Relaxed structures: amorphous Hf50Ti33W17 oxide

A learned potential made each cell by melting and quenching, and DFT then relaxed it at 0 K.

A cell of the glass, with its volume free (Hf16O69Ti11W5), relaxed in r2SCAN+rVV10:
101
Lattice="10.8094 0 0 0 10.8094 0 0 0 10.8094" pbc="T T T"
O 5.616 5.78 0.006
Hf 5.012 3.798 0.074
O 8.795 10.039 0.051
O 0.151 3.266 0.218
O 2.936 4.278 0.228
Hf 5.242 7.814 0.152
Ti 1.149 10.428 0.201
O 6.476 0.632 0.301
W 10.485 7.13 0.274
Ti 8.923 3.65 0.418
O 0.527 8.721 0.55
W 1.78 2.784 0.699
Ti 8.089 0.384 1.192
O 4.643 9.594 1.211
O 1.612 1.042 1.296
O 4.446 2.058 1.29
O 8.987 7.372 1.328
O 3.909 7.163 1.787
O 8.365 3.975 2.039
O 0.542 6.614 1.992
O 5.418 4.197 2.086
O 6.228 7.605 2.061
O 9.273 1.26 2.314
O 1.797 3.358 2.387
O 7.707 9.805 2.573
W 4.098 8.795 2.844
O 2.409 9.219 2.875
Ti 5.202 2.536 3.019
Hf 5.138 5.994 2.977
Hf 7.998 7.745 3.031
O 6.514 1.27 3.08
O 0.626 0.029 3.296
Ti 0.245 6.725 3.739
O 9.24 6.189 3.761
O 5.033 10.023 3.777
O 3.5 5.223 3.918
O 3.663 2.362 3.992
O 6.834 6.232 4.04
Hf 10.03 1.252 4.144
Ti 2.138 3.993 4.115
Hf 8.216 4.419 4.063
O 10.198 8.544 4.135
Ti 6.857 10.57 4.062
O 0.703 5.002 4.151
O 4.385 7.561 4.271
Ti 1.182 9.641 4.412
O 6.256 3.505 4.459
O 9.491 3.072 4.598
O 1.672 7.546 4.84
O 8.464 0.233 4.938
O 7.386 8.649 4.871
O 1.242 2.445 5.078
O 2.7 10.587 5.185
Ti 2.954 1.466 5.51
Hf 3.218 6.428 5.718
O 0.052 10.567 5.7
Hf 9.183 9.21 5.827
O 5.996 0.09 5.977
O 2.389 4.49 6.032
O 7.746 4.889 5.996
O 5.121 5.755 6.22
Hf 7.132 6.826 6.26
O 4.431 2.493 6.487
Hf 6.024 3.911 6.464
O 8.982 7.392 6.534
W 0.742 3.516 6.843
O 10.54 4.874 6.834
O 4.412 8.794 6.967
O 2.091 1.504 7.23
O 10.42 2.177 7.313
O 6.934 8.673 7.533
W 5.651 10.098 7.511
O 2.631 6.791 7.649
Hf 0.383 0.228 7.748
O 9.439 9.968 7.731
O 7.069 2.783 7.803
O 1.547 9.468 7.812
O 6.936 5.84 8.143
O 4.285 0.372 8.283
Hf 3.555 2.475 8.313
O 1.726 3.79 8.422
O 7.038 0.118 8.608
Hf 3.148 8.699 8.565
O 4.263 4.338 8.856
Hf 8.284 9.12 9.19
Hf 2.603 5.567 9.29
Ti 7.147 1.913 9.351
O 9.75 7.792 9.53
O 5.085 9.303 9.514
O 5.234 2.149 9.608
O 0.265 0.409 9.728
Ti 7.301 5.782 9.843
O 3.52 7.236 9.975
O 2.805 1.84 10.111
O 7.128 7.659 10.134
O 0.892 6.048 10.207
O 2.73 9.992 10.266
O 7.07 3.8 10.367
O 8.639 1.912 10.502
O 9.089 5.359 10.474
Hf 4.496 0.396 10.613

A cell of the glass, with its volume free (Hf16O70Ti10W6), relaxed in r2SCAN+rVV10:
102
Lattice="10.8017 0 0 0 10.8017 0 0 0 10.8017" pbc="T T T"
O 2.728 7.772 0.416
O 6.782 3.355 0.539
O 5.524 0.854 0.628
O 2.494 10.509 0.615
Ti 1.938 1.76 0.885
O 6.578 8.16 0.938
W 6.453 10.071 0.934
O 8.229 5.76 1.002
Hf 4.852 3.786 1.105
O 3.443 5.371 1.077
O 0.307 5.939 1.229
Hf 4.578 7.17 1.212
Ti 9.987 2.541 1.298
Ti 9.603 6.957 1.729
O 4.577 9.295 1.693
O 5.869 5.52 1.824
O 3.427 2.684 1.924
O 8.506 1.806 2.025
O 0.957 3.064 2.006
Hf 7.644 4.075 2.19
O 10.455 8.535 2.167
O 9.612 4.026 2.437
W 3.075 10.148 2.438
O 1.784 0.789 2.614
O 7.098 10.437 2.575
O 5.892 3.159 2.86
O 7.677 7.445 3.007
Hf 0.58 4.799 3.165
O 4.713 7.225 3.33
O 1.784 6.486 3.439
O 2.193 8.974 3.402
O 4.073 0.366 3.492
O 10.083 6.466 3.492
Ti 8.25 0.857 3.672
Ti 0.461 7.999 3.716
Hf 2.939 2.18 3.826
W 6.458 6.581 3.914
O 9.867 0.392 3.981
O 7.473 5.016 4.036
O 2.317 4.158 4.285
Ti 3.402 6.03 4.309
O 7.991 2.544 4.533
O 5.052 5.159 4.683
Hf 6.028 3.336 4.926
O 10.686 4.059 4.941
O 4.324 2.496 5.08
O 10.654 8.869 5.124
O 6.77 7.223 5.547
O 7.913 10.601 5.503
O 1.82 1.807 5.571
O 3.28 7.081 5.629
Hf 9.971 10.596 6.018
O 3.329 10.417 6.054
Hf 9.052 3.522 6.164
Ti 1.348 3.573 6.154
O 6.35 1.623 6.282
O 9.934 1.773 6.281
O 6.967 4.198 6.616
O 1.007 6.533 6.663
O 8.982 5.844 6.809
O 2.766 4.464 6.937
W 2.444 0.647 7.089
W 7.019 0.246 7.15
O 0.844 10.558 7.21
O 0.015 4.255 7.331
Hf 6.951 6.107 7.32
O 5.782 9.804 7.382
O 5.063 6.677 7.544
Hf 2.935 6.612 7.573
O 3.927 1.794 7.762
W 10.446 6.38 7.825
O 8.711 10.459 7.889
O 1.448 2.405 7.984
O 9.795 8.039 8.055
O 8.79 3.022 8.18
O 3.45 8.345 8.494
O 7.23 7.779 8.687
O 6.639 1.244 8.812
Hf 3.125 3.489 8.799
Ti 5.315 8.23 8.755
O 2.87 10.697 8.844
Hf 10.636 3.233 9.146
O 1.299 7.207 9.083
O 7.247 5.268 9.218
O 3.272 5.479 9.204
Hf 7.201 3.243 9.431
O 10.33 5.417 9.378
Hf 4.655 0.852 9.522
Ti 9.208 9.226 9.483
O 5.053 3.322 9.652
Hf 2.026 9.127 9.84
O 0.048 9.626 9.909
O 5.261 9.698 9.948
O 1.526 3.945 10.119
O 5.351 6.935 10.152
O 3.148 1.984 10.323
Ti 7.34 6.771 10.483
O 9.164 3.268 10.633
Hf 1.802 5.906 10.654
O 8.963 7.785 10.67
O 7.905 10.228 10.675
O 0.328 1.671 10.758

A cell of the glass, with its volume free (Hf16O69Ti11W5), relaxed in r2SCAN+rVV10:
101
Lattice="10.7166 0 0 0 10.7166 0 0 0 10.7166" pbc="T T T"
O 6.188 9.416 0.045
O 3.085 8.94 0.078
O 6.035 4.267 0.316
O 6.869 6.781 0.383
Ti 2.023 5.555 0.517
Hf 9.881 2.798 0.673
Hf 10.33 10.325 0.708
O 4.716 1.59 0.877
W 4.624 3.462 1.046
O 8.903 4.772 1.105
Hf 7.733 8.532 1.076
O 0.469 1.36 1.37
O 1.575 6.977 1.396
O 0.707 4.38 1.615
O 8.61 10.258 1.748
O 3.264 4.666 1.802
O 4.541 7.759 1.771
O 8.579 2.197 2.009
Hf 2.644 8.628 1.998
O 0.848 9.638 2.184
O 9.078 7.193 2.389
O 3.352 10.556 2.494
O 5.05 3.096 2.787
Hf 9.913 5.351 2.849
Ti 4.577 1.186 2.9
O 2.545 2.272 2.91
O 6.887 8.441 2.863
O 6.16 0.518 3.083
Hf 1.312 0.663 3.171
Ti 1.885 3.892 3.221
Hf 8.2 0.79 3.397
Hf 5.181 7.85 3.787
O 10.212 1.027 3.892
O 0.177 3.656 3.91
O 3.056 8.075 3.901
O 4.661 5.946 3.975
Ti 8.315 7.689 4.021
O 8.377 5.3 4.147
O 0.5 6.261 4.062
O 8.81 9.498 4.25
O 8.286 2.589 4.778
O 2.889 4.222 4.79
O 2.219 10.49 4.803
O 6.782 7.268 4.967
O 4.364 1.168 5.133
O 4.834 9.275 5.232
O 1.501 2.049 5.413
O 5.813 4.065 5.43
O 7.391 0.237 5.463
W 4.335 5.03 5.533
Hf 10.175 2.331 5.551
Ti 7.855 4.226 5.551
O 0.847 8.702 5.565
Ti 2.66 8.69 5.59
Ti 0.338 6.984 5.704
O 9.251 7.626 5.679
Ti 5.7 10.713 6
Ti 8.797 9.62 6.132
O 9.996 0.303 6.244
W 2.759 1.018 6.23
O 2.322 6.83 6.195
O 9.568 4.223 6.346
O 4.812 6.918 6.279
O 7.507 5.701 6.918
W 6.468 7.141 7.029
O 7.132 8.834 7.016
O 2.997 10.01 7.056
O 3.519 2.265 7.308
O 7.189 2.966 7.308
O 3.931 4.956 7.335
O 0.141 6.277 7.489
O 5.524 0.412 7.726
O 1.385 1.007 7.778
O 9.784 2.321 7.756
O 1.526 4.106 7.8
O 9.788 9.011 7.831
O 8.183 0.342 8.026
Hf 2.334 5.987 8.101
Hf 10.299 0.272 8.31
Hf 10.279 4.398 8.39
W 7.891 2.036 8.601
O 1.77 7.969 8.579
O 5.957 6.941 8.75
O 4.448 9.064 8.902
Hf 2.276 2.507 8.955
Hf 10.485 7.666 9.12
Ti 2.643 9.575 9.082
O 9.028 6.045 9.327
O 3.249 0.668 9.565
Hf 5.223 0.212 9.713
O 8.608 3.545 9.662
O 0.714 9.923 9.725
O 6.588 1.719 9.816
O 0.523 3.067 9.81
O 0.851 5.742 9.757
O 3.41 6.244 9.99
O 9.461 1.048 10.122
O 3.376 3.463 10.325
Hf 4.862 7.694 10.42
Ti 7.802 5.302 10.52
O 9.466 8.511 10.686

A cell of the glass, with its volume free (Hf16O70Ti10W6), relaxed in r2SCAN+rVV10:
102
Lattice="10.9841 0 0 0 10.9841 0 0 0 10.9841" pbc="T T T"
O 1.806 1.947 0.118
Ti 0.02 9.265 0.073
O 9.403 10.381 0.218
Hf 3.461 9.482 0.553
Ti 8.281 2.872 0.833
O 3.301 4.555 0.953
O 9.816 8.055 1.053
O 1.417 8.742 1.166
O 4.818 2.538 1.262
W 9.125 6.424 1.292
O 5.429 9.047 1.33
Ti 1.762 5.511 1.354
O 0.354 0.098 1.546
O 5.347 5.582 1.607
O 8.74 4.492 1.721
O 10.846 5.843 1.739
W 1.168 1.779 1.77
O 10.129 2.208 1.798
O 1.125 3.725 1.859
O 7.481 7.192 1.995
Ti 9.431 0.363 2.148
O 7.835 1.52 2.15
W 4.708 4.029 2.287
O 2.655 1.105 2.511
O 7.918 9.916 2.521
O 2.444 6.657 2.58
W 6.635 8.715 2.579
O 3.328 9.529 2.593
Hf 10.434 4.09 3.077
Hf 1.703 8.419 3.166
O 6.139 3.568 3.367
O 10.652 8.564 3.378
O 5.291 0.232 3.462
O 3.445 3.965 3.597
O 9.283 6.212 3.588
O 9.938 0.322 3.804
O 0.685 2.32 3.798
Hf 6.606 1.692 3.869
Ti 3.522 10.962 3.888
O 6.003 8.521 4.246
O 0.784 4.85 4.521
O 9.433 3.407 4.577
O 1.884 9.917 4.569
W 10.04 7.425 4.669
O 3.063 1.448 5.007
O 1.091 7.406 5.001
O 8.111 1.502 5.09
Ti 10.063 1.777 5.074
Hf 2.114 3.262 5.089
O 8.81 8.461 5.353
O 4.058 10.2 5.661
O 5.78 1.716 5.758
Ti 1.01 5.933 6.098
O 7.488 10.283 6.132
O 10.098 6.283 6.236
O 0.521 2.672 6.324
Hf 5.769 9.358 6.292
Ti 1.928 9.646 6.438
O 2.374 4.854 6.532
O 9.846 0.776 6.709
O 3.813 3.16 6.681
Hf 4.136 1.089 6.804
O 0.193 9.266 6.781
Hf 7.351 1.239 7.042
Hf 9.26 9.775 7.029
O 2.32 0.176 7.447
O 2.749 8.373 7.405
O 8.604 2.795 7.508
O 5.867 7.836 7.493
O 5.563 10.903 7.655
O 0.882 6.433 7.935
Hf 10.55 2.513 8.113
O 8.769 8.142 8.138
W 3.206 3.983 8.245
O 7.907 5.757 8.164
Hf 9.9 6.435 8.483
O 8.295 10.914 8.512
O 6.401 2.45 8.555
O 1.607 3.433 8.718
O 10.043 4.445 8.684
O 3.361 5.819 8.668
O 3.711 1.882 8.754
Ti 6.966 7.336 8.816
Hf 7.867 3.899 9.038
Hf 2.043 7.612 9.139
O 0.236 0.991 9.17
Hf 2.138 0.676 9.45
O 4.418 3.944 9.708
O 10.978 8.015 9.716
O 6.105 6.173 9.922
O 1.856 9.709 9.991
O 7.077 8.757 10.056
O 9.133 2.723 10.249
Ti 7.814 10.377 10.172
Hf 5.265 1.958 10.263
O 3.783 7.867 10.403
O 8.974 6.122 10.532
Hf 4.322 5.852 10.631
O 3.911 0.239 10.703
O 1.881 6.22 10.716
O 6.708 0.661 10.752
O 6.838 3.485 10.889

A cell of the glass, with its volume free (Hf16O69Ti11W5), relaxed in r2SCAN+rVV10:
101
Lattice="10.9952 0 0 0 10.9952 0 0 0 10.9952" pbc="T T T"
O 0.521 4.727 0.245
O 9.682 10.168 0.246
Ti 4.227 3.063 0.392
O 8.358 1.347 0.597
O 6.1 6.972 0.733
O 7.078 10.007 0.672
O 0.6 1.733 1.135
O 6.727 3.402 1.122
O 10.281 7.638 1.052
O 4.731 1.471 1.182
W 6.446 5.265 1.356
O 1.92 8.867 1.546
Hf 10.178 5.402 1.556
O 9.414 3.464 1.792
O 3.284 3.855 1.775
Hf 6.373 8.587 1.916
Hf 8.685 10.614 1.976
O 8.033 5.689 2.051
O 4.741 9.773 2.075
Ti 7.89 2.499 2.357
W 0.455 8.398 2.435
O 3.207 6.727 2.494
O 6.93 0.842 2.6
W 10.943 2.405 2.578
O 0.448 4.159 2.842
O 5.419 5.098 2.804
O 10.512 9.865 2.766
O 7.963 9.032 2.913
Hf 4.91 0.667 3.02
O 9.436 1.345 3.043
O 0.11 6.585 3.018
Ti 3.412 5.109 3.097
Hf 3.44 8.658 3.238
O 5.39 7.866 3.58
O 3.199 10.801 3.818
O 1.023 1.768 3.912
O 4.782 2.451 3.93
O 7.463 3.367 3.881
O 1.466 8.451 4.003
O 2.139 5.075 4.445
O 9.505 5.091 4.468
Ti 0.283 5.467 4.698
Ti 5.776 3.742 4.751
O 5.619 10.622 4.761
O 6.797 5.578 4.976
O 4.366 5.038 5.123
Hf 2.17 0.868 5.213
O 3.542 7.887 5.233
Hf 5.406 6.935 5.38
Ti 8.26 4.591 5.617
O 0.381 6.951 5.746
O 1.691 9.998 5.927
O 0.597 4.097 6.003
Ti 1.856 8.011 6.013
O 3.237 2.26 6.2
O 6.742 8.465 6.246
O 6.535 3.276 6.296
O 9.032 3.094 6.413
Hf 2.662 4.356 6.394
W 6.119 10.322 6.408
O 7.763 0.067 6.477
O 0.739 1.156 6.682
O 8.327 5.75 7.145
O 2.463 6.258 7.164
O 5.582 0.965 7.339
O 4.603 9.621 7.312
O 5.422 6.677 7.409
Hf 7.601 1.879 7.521
Hf 10.829 2.793 7.469
O 1.843 8.579 7.842
Hf 1.192 10.522 7.845
O 4.265 4.091 7.859
O 9.507 1.319 7.99
Ti 7.174 7.353 7.968
O 1.818 3.334 8.068
Hf 3.834 2.069 8.335
O 2.731 0.428 8.562
O 10.448 4.69 8.579
O 8.001 3.507 8.934
Ti 2.134 6.967 8.94
O 8.878 7.376 8.944
O 6.58 8.773 8.92
W 8.736 5.14 9.01
O 10.611 10.121 9.025
Hf 4.735 5.586 9.057
Ti 4.802 9.144 9.073
O 6.817 5.907 9.218
O 7.577 0.735 9.287
O 3.878 7.524 9.494
O 0.023 2.346 9.628
O 2.604 5.323 9.63
O 5.276 2.255 9.792
O 0.698 7.467 9.861
Hf 9.58 0.852 9.957
Ti 1.31 3.763 9.951
Hf 10.059 8.465 10.137
O 4.914 10.496 10.144
O 2.829 2.693 10.291
O 9.017 5.434 10.755
Hf 6.35 0.78 10.875
O 5.086 4.78 10.917

A cell of the glass, with its volume free (Hf16O70Ti10W6), relaxed in r2SCAN+rVV10:
102
Lattice="11.1614 0 0 0 11.1614 0 0 0 11.1614" pbc="T T T"
O 10.248 1.811 0.145
O 2.757 3.597 0.173
O 0.836 6.619 0.23
O 2.538 1.137 0.358
O 6.444 2.199 0.352
Hf 0.944 2.48 0.393
O 8.37 11.07 0.376
Hf 10.199 5.396 0.506
O 8.479 4.138 0.743
Ti 2.202 5.249 0.662
O 3.659 8.69 0.691
O 1.211 9.525 0.771
Hf 8.355 1.936 0.948
Hf 4.512 2.446 0.85
Ti 3.336 10.581 0.876
O 5.371 6.591 0.963
O 4.767 0.352 1.145
O 8.665 6.977 1.185
O 0.626 4.302 1.441
Hf 6.872 5.264 1.372
O 3.148 5.514 2.121
O 5.568 3.933 2.151
Hf 4.126 7.449 2.333
O 10.68 8.23 2.421
O 1.103 2.135 2.481
O 2.425 10.768 2.547
O 9.584 2.607 2.602
O 7.946 0.865 2.679
W 0.919 9.275 2.656
O 3.751 2.403 2.794
O 10.1 5.494 2.756
O 2.185 7.996 2.815
O 10.674 11.024 2.765
O 7.248 6.139 3.155
Hf 9.007 7.252 3.266
Ti 2.449 1.258 3.377
Hf 11.154 3.819 3.38
O 5.024 8.825 3.469
W 9.505 0.903 3.596
Hf 4.227 4.28 3.646
O 8.729 9.295 3.623
O 4.608 6.268 3.937
O 1.904 4.337 4.244
O 1.012 9.729 4.461
O 10.566 2.121 4.662
O 5.95 4.449 4.781
O 10.423 7.324 4.879
O 3.825 10.916 4.859
O 1.822 1.362 5.041
Ti 6.307 6.385 4.985
O 7.766 7.626 5.062
Ti 4.772 9.384 5.144
O 8.8 0.222 5.163
O 10.617 4.625 5.291
W 8.175 9.528 5.382
O 3.887 3.373 5.543
O 6.449 9.933 5.865
Hf 2.085 10.657 5.943
O 5.178 7.538 6.036
Ti 2.392 4.33 6.066
W 10.881 6.16 6.108
O 3.162 8.955 6.282
Ti 0.228 1.898 6.373
O 1.513 6.263 6.479
O 7.048 5.552 6.569
Hf 5.453 4.122 6.738
O 9.239 9.221 6.693
O 0.451 0.218 6.868
O 1.462 3.215 7.009
O 3.736 5.286 7.143
O 10.074 2.589 7.345
O 9.731 6.154 7.441
Hf 3.446 7.302 7.391
O 3.025 0.492 7.671
O 6.015 2.5 7.652
Hf 7.896 5.773 8.436
O 7.603 7.801 8.584
O 5.891 4.937 8.656
O 2.074 7.969 8.689
O 7.142 10.513 8.754
O 4.834 7.576 8.896
O 10.035 0.415 9.04
O 8.301 3.923 9.034
Ti 6.272 8.844 9.096
Hf 9.876 2.588 9.281
W 2.87 0.92 9.382
O 1.278 1.801 9.469
Hf 6.473 2.976 9.497
O 8.085 1.681 9.823
O 4.362 1.899 9.786
W 8.655 10.774 9.799
O 9.436 6.345 9.985
O 3.021 10.356 10.013
O 9.413 9.123 10.085
Ti 5.111 5.948 10.243
O 10.981 4.003 10.298
O 7.036 6.129 10.451
O 3.241 6.296 10.604
Hf 2.063 8.091 10.624
Ti 8.359 7.676 10.662
O 6.717 8.762 10.77
O 5.257 4.224 10.856
